Relaxed structures: Pm-3m PbTiO3(100) on F-43m ZnSe(100)

2 cells of PbTiO3(100) on 2 of ZnSe(100), with [01-1] along [001]; the film is strained by +1.6% and +1.6% in the plane and −1.0% along its normal. The learned potential PET-MAD placed the film on the substrate, for up to three pairs of terminations. DFT then relaxed up to 6 Å on each side of the interface, with the rest of the substrate held and the rest of the film rigid, and the same atoms of each slab alone.

The interface (30 O, 10 Pb, 14 Se, 10 Ti and 14 Zn atoms), relaxed in r2SCAN+rVV10:
78
Lattice="3.9914 3.9914 0 -3.9914 3.9914 0 0 0 50.4" pbc="T T F"
Zn 1.99 2.002 6.551
Se -0.246 1.996 6.674
Se 0.238 5.988 6.67
Zn -0.005 3.993 8.137
Zn 3.988 3.991 8.137
Se -2 4.002 9.566
Se 1.991 3.98 9.566
Zn -1.996 1.996 10.978
Zn 1.996 1.996 10.978
Se 0 1.996 12.389
Se 0 5.987 12.389
Zn 0 0 13.8
Zn 0 3.991 13.8
Se -1.996 3.991 15.211
Se 1.996 3.991 15.211
Zn -1.996 1.996 16.622
Zn 1.996 1.996 16.622
Se 0 1.996 18.033
Se 0 5.987 18.033
Zn 0.005 3.991 19.431
Zn 3.986 3.991 19.448
Se -1.983 3.991 20.839
Se 1.984 3.989 20.852
Zn -1.971 2.005 22.261
Zn -1.976 5.976 22.264
Se 0.011 1.773 23.669
Se 0.014 6.193 23.672
Zn 0.079 3.987 24.385
O -0.043 3.943 26.317
O 1.968 1.978 26.429
O 1.935 5.964 26.423
Ti -0.281 1.978 26.477
O 3.916 3.994 26.53
Ti -0.249 6.144 26.477
Pb 1.647 4.08 28.245
O -0.025 2.021 28.326
Pb -2.251 4.15 28.258
O -0.041 5.881 28.329
O 1.932 1.955 30.296
Ti -0.223 2.093 30.313
O -0.052 3.958 30.32
O 3.922 3.961 30.262
O 1.928 5.967 30.304
Ti -0.212 6.088 30.304
O -0.118 2.009 32.226
Pb -2.114 4.004 32.226
Pb 1.878 4.004 32.226
O -0.118 6 32.226
Ti -0.118 2.009 34.172
O 1.878 2.009 34.172
O -0.118 4.004 34.172
O 3.873 4.004 34.172
Ti -0.118 6 34.172
O 1.878 6 34.172
O -0.118 2.009 36.118
Pb -2.114 4.004 36.118
Pb 1.878 4.004 36.118
O -0.118 6 36.118
Ti -0.118 2.009 38.063
O 1.878 2.009 38.063
O -0.118 4.004 38.063
O 3.873 4.004 38.063
Ti -0.118 6 38.063
O 1.878 6 38.063
O -0.194 1.937 40.003
Pb -1.932 4.182 39.958
Pb 2.06 4.182 39.958
O -0.194 5.928 40.003
O 1.835 1.891 41.976
Ti 0.005 2.109 42.01
O -0.231 3.964 41.985
O 3.76 3.964 41.985
O 1.835 5.883 41.976
Ti 0.005 6.101 42.01
Pb -1.754 4.268 43.801
Pb 2.238 4.268 43.801
O -0.232 1.938 43.855
O -0.232 5.93 43.855

The strained slab of Pm-3m PbTiO3(100) alone (30 O, 10 Pb and 10 Ti atoms), relaxed in r2SCAN+rVV10:
50
Lattice="3.9914 3.9914 0 -3.9914 3.9914 0 0 0 30.72" pbc="T T F"
O -0.051 3.927 6.636
O -2.034 5.936 6.635
O 1.954 5.931 6.63
O -0.046 7.921 6.63
Ti -0.212 2.099 6.759
Ti -0.208 6.095 6.759
Pb -2.239 4.133 8.409
Pb 1.747 4.128 8.41
O -0.053 1.941 8.562
O -0.048 5.938 8.562
O 1.932 1.956 10.541
O -0.064 3.952 10.541
O 3.92 3.953 10.545
O 1.931 5.956 10.545
Ti -0.214 2.104 10.568
Ti -0.213 6.096 10.568
O -0.115 2.007 12.471
Pb -2.111 4.003 12.471
Pb 1.881 4.003 12.471
O -0.115 5.998 12.471
Ti -0.115 2.007 14.416
O 1.881 2.007 14.416
O -0.115 4.003 14.416
O 3.877 4.003 14.416
Ti -0.115 5.998 14.416
O 1.881 5.998 14.416
O -0.115 2.007 16.362
Pb -2.111 4.003 16.362
Pb 1.881 4.003 16.362
O -0.115 5.998 16.362
Ti -0.115 2.007 18.308
O 1.881 2.007 18.308
O -0.115 4.003 18.308
O 3.877 4.003 18.308
Ti -0.115 5.998 18.308
O 1.881 5.998 18.308
O -0.191 1.935 20.247
Pb -1.929 4.18 20.202
Pb 2.063 4.18 20.202
O -0.191 5.927 20.247
O 1.838 1.89 22.22
O -0.228 3.962 22.23
O 3.763 3.962 22.23
O 1.838 5.881 22.22
Ti 0.008 2.108 22.254
Ti 0.008 6.099 22.254
Pb -1.751 4.267 24.045
Pb 2.241 4.267 24.045
O -0.229 1.937 24.099
O -0.228 5.928 24.099

The interface (30 O, 10 Pb, 14 Se, 10 Ti and 14 Zn atoms), relaxed in r2SCAN+rVV10:
78
Lattice="3.9914 3.9914 0 -3.9914 3.9914 0 0 0 51.2" pbc="T T F"
Zn 1.99 2.002 6.86
Se -0.246 1.996 6.984
Se 0.238 5.988 6.979
Zn -0.005 3.993 8.446
Zn 3.988 3.991 8.446
Se -2 4.002 9.875
Se 1.991 3.98 9.874
Zn -1.996 1.996 11.287
Zn 1.996 1.996 11.287
Se 0 1.996 12.698
Se 0 5.987 12.698
Zn 0 0 14.109
Zn 0 3.991 14.109
Se -1.996 3.991 15.52
Se 1.996 3.991 15.52
Zn -1.996 1.996 16.931
Zn 1.996 1.996 16.931
Se 0 1.996 18.342
Se 0 5.987 18.342
Zn -0.003 3.991 19.744
Zn -3.983 3.992 19.752
Se 1.99 3.992 21.148
Se -1.987 3.99 21.163
Zn 1.967 2.005 22.556
Zn 1.96 5.977 22.561
Se -0.016 1.817 23.997
Se -0.02 6.171 24.013
Zn -0.063 3.997 24.83
Pb 1.559 1.952 26.832
O 0.04 3.865 26.783
O -3.782 3.998 26.933
Pb 1.591 6.146 26.884
O 2.004 4.041 28.749
Ti 3.813 4.035 28.746
O -0.022 5.928 28.709
O 0.195 1.955 28.786
O -1.929 3.791 28.799
Ti -0.129 4.019 28.751
Pb 1.782 2.045 30.746
O -3.92 3.924 30.725
O 0.062 3.942 30.713
Pb 1.787 6.063 30.746
O -0.017 1.974 32.66
O -2.013 3.97 32.66
Ti -0.017 3.97 32.66
O 1.979 3.97 32.66
O -0.017 5.966 32.66
Ti -0.017 7.962 32.66
O -0.017 3.97 34.606
Pb -2.013 5.966 34.606
Pb 1.979 5.966 34.606
O -0.017 7.962 34.606
O -0.017 1.974 36.551
O -2.013 3.97 36.551
Ti -0.017 3.97 36.551
O 1.979 3.97 36.551
O -0.017 5.966 36.551
Ti -0.017 7.962 36.551
O -0.017 3.97 38.497
Pb -2.013 5.966 38.497
Pb 1.979 5.966 38.497
O -0.017 7.962 38.497
O 0.048 2.006 40.417
Ti -0.122 3.902 40.398
Ti 3.87 3.902 40.398
O -1.952 3.984 40.415
O 2.039 3.984 40.415
O 0.048 5.998 40.417
O -3.932 3.958 42.401
O 0.059 3.958 42.401
Pb 1.798 2.04 42.549
Pb 1.798 6.032 42.549
Ti -0.13 4.066 44.206
Ti 3.861 4.066 44.206
O 0.046 1.925 44.334
O -1.94 3.938 44.344
O 2.052 3.938 44.344
O 0.046 5.917 44.334

The strained slab of Pm-3m PbTiO3(100) alone (30 O, 10 Pb and 10 Ti atoms), relaxed in r2SCAN+rVV10:
50
Lattice="3.9914 3.9914 0 -3.9914 3.9914 0 0 0 30.72" pbc="T T F"
O 3.678 3.843 6.634
O 0.105 4.261 6.635
Pb 2.153 5.577 6.631
Pb -1.63 5.785 6.631
O 0.204 1.993 8.392
O -2.036 3.746 8.392
Ti 0.097 3.841 8.47
Ti 0.107 7.842 8.469
O 1.933 4.324 8.584
O -0.377 6.007 8.584
O -0.09 4 10.461
O 3.941 4.038 10.461
Pb -1.876 5.832 10.528
Pb 2.106 5.823 10.528
O -0.013 1.967 12.41
O -2.009 3.963 12.41
Ti -0.014 3.963 12.41
O 1.982 3.963 12.41
O -0.013 5.958 12.41
Ti -0.014 7.954 12.41
O -0.014 3.963 14.355
Pb -2.009 5.958 14.355
Pb 1.982 5.958 14.355
O -0.014 7.954 14.355
O -0.013 1.967 16.301
O -2.009 3.963 16.301
Ti -0.014 3.963 16.301
O 1.982 3.963 16.301
O -0.013 5.958 16.301
Ti -0.014 7.954 16.301
O -0.014 3.963 18.247
Pb -2.009 5.958 18.247
Pb 1.982 5.958 18.247
O -0.014 7.954 18.247
Ti -0.118 3.895 20.148
Ti 3.873 3.895 20.148
O 0.051 1.999 20.167
O -1.948 3.977 20.165
O 2.043 3.977 20.165
O 0.051 5.99 20.167
O -3.928 3.95 22.15
O 0.063 3.95 22.15
Pb 1.802 2.033 22.298
Pb 1.802 6.024 22.298
Ti -0.126 4.058 23.955
Ti 3.865 4.058 23.955
O 0.05 1.918 24.084
O -1.936 3.931 24.094
O 2.055 3.931 24.094
O 0.05 5.909 24.084

The interface (30 O, 10 Pb, 14 Se, 10 Ti and 14 Zn atoms), relaxed in r2SCAN+rVV10:
78
Lattice="3.9914 3.9914 0 -3.9914 3.9914 0 0 0 53.76" pbc="T T F"
Se -0.01 1.993 6.787
Zn -0.003 0.492 8.512
Zn 0 3.499 8.509
Se -1.997 3.993 9.83
Se 1.991 3.994 9.833
Zn -1.974 5.989 11.26
Zn 1.976 5.99 11.261
Se 0 1.996 12.666
Se 0 5.987 12.666
Zn 0 0 14.077
Zn 0 3.991 14.077
Se -1.996 3.991 15.489
Se 1.996 3.991 15.489
Zn -1.996 1.996 16.9
Zn 1.996 1.996 16.9
Se 0 1.996 18.311
Se 0 5.987 18.311
Zn 0 0 19.722
Zn 0 3.991 19.722
Se -1.996 3.952 21.144
Se 1.995 3.986 21.121
Zn -1.995 5.981 22.505
Zn 1.992 5.931 22.581
Se 0.032 2.025 23.964
Se -0.034 6.015 23.97
Zn -3.498 4.073 25.305
Zn -0.504 4.065 25.303
Se -2.003 3.422 26.931
O 1.966 2.358 29.392
O -0.016 0.322 29.483
O -0.009 4.366 29.493
O -1.968 2.298 29.616
Ti 2.157 4.451 29.647
Ti -1.838 4.553 29.565
Pb 0.125 2.54 31.271
Pb 0.245 6.535 31.311
O 2.007 4.248 31.441
O -2.017 4.39 31.406
O 0.016 0.357 33.408
O -1.986 2.336 33.352
O 2.018 2.351 33.449
O 0.007 4.335 33.392
Ti -1.842 4.505 33.411
Ti 2.154 4.472 33.428
Pb 0.061 2.395 35.328
O -1.935 4.391 35.328
O 2.056 4.391 35.328
Pb 0.06 6.386 35.328
O 0.06 0.399 37.274
O -1.935 2.395 37.274
O 2.056 2.395 37.274
Ti -1.935 4.391 37.274
O 0.06 4.391 37.274
Ti 2.056 4.391 37.274
Pb 0.061 2.395 39.22
O -1.935 4.391 39.22
O 2.056 4.391 39.22
Pb 0.06 6.386 39.22
O 0.06 0.399 41.165
O -1.935 2.395 41.165
O 2.056 2.395 41.165
Ti -1.935 4.391 41.165
O 0.06 4.391 41.165
Ti 2.056 4.391 41.165
Pb 0.243 2.572 43.06
O -2.011 4.319 43.105
O 1.981 4.319 43.105
Pb 0.243 6.564 43.06
O 0.018 0.282 45.078
O -2.048 2.354 45.087
O 1.943 2.354 45.087
O 0.018 4.273 45.078
Ti -1.812 4.492 45.112
Ti 2.179 4.492 45.112
Pb 0.42 2.659 46.903
Pb 0.42 6.65 46.903
O -2.049 4.32 46.957
O 1.943 4.32 46.957
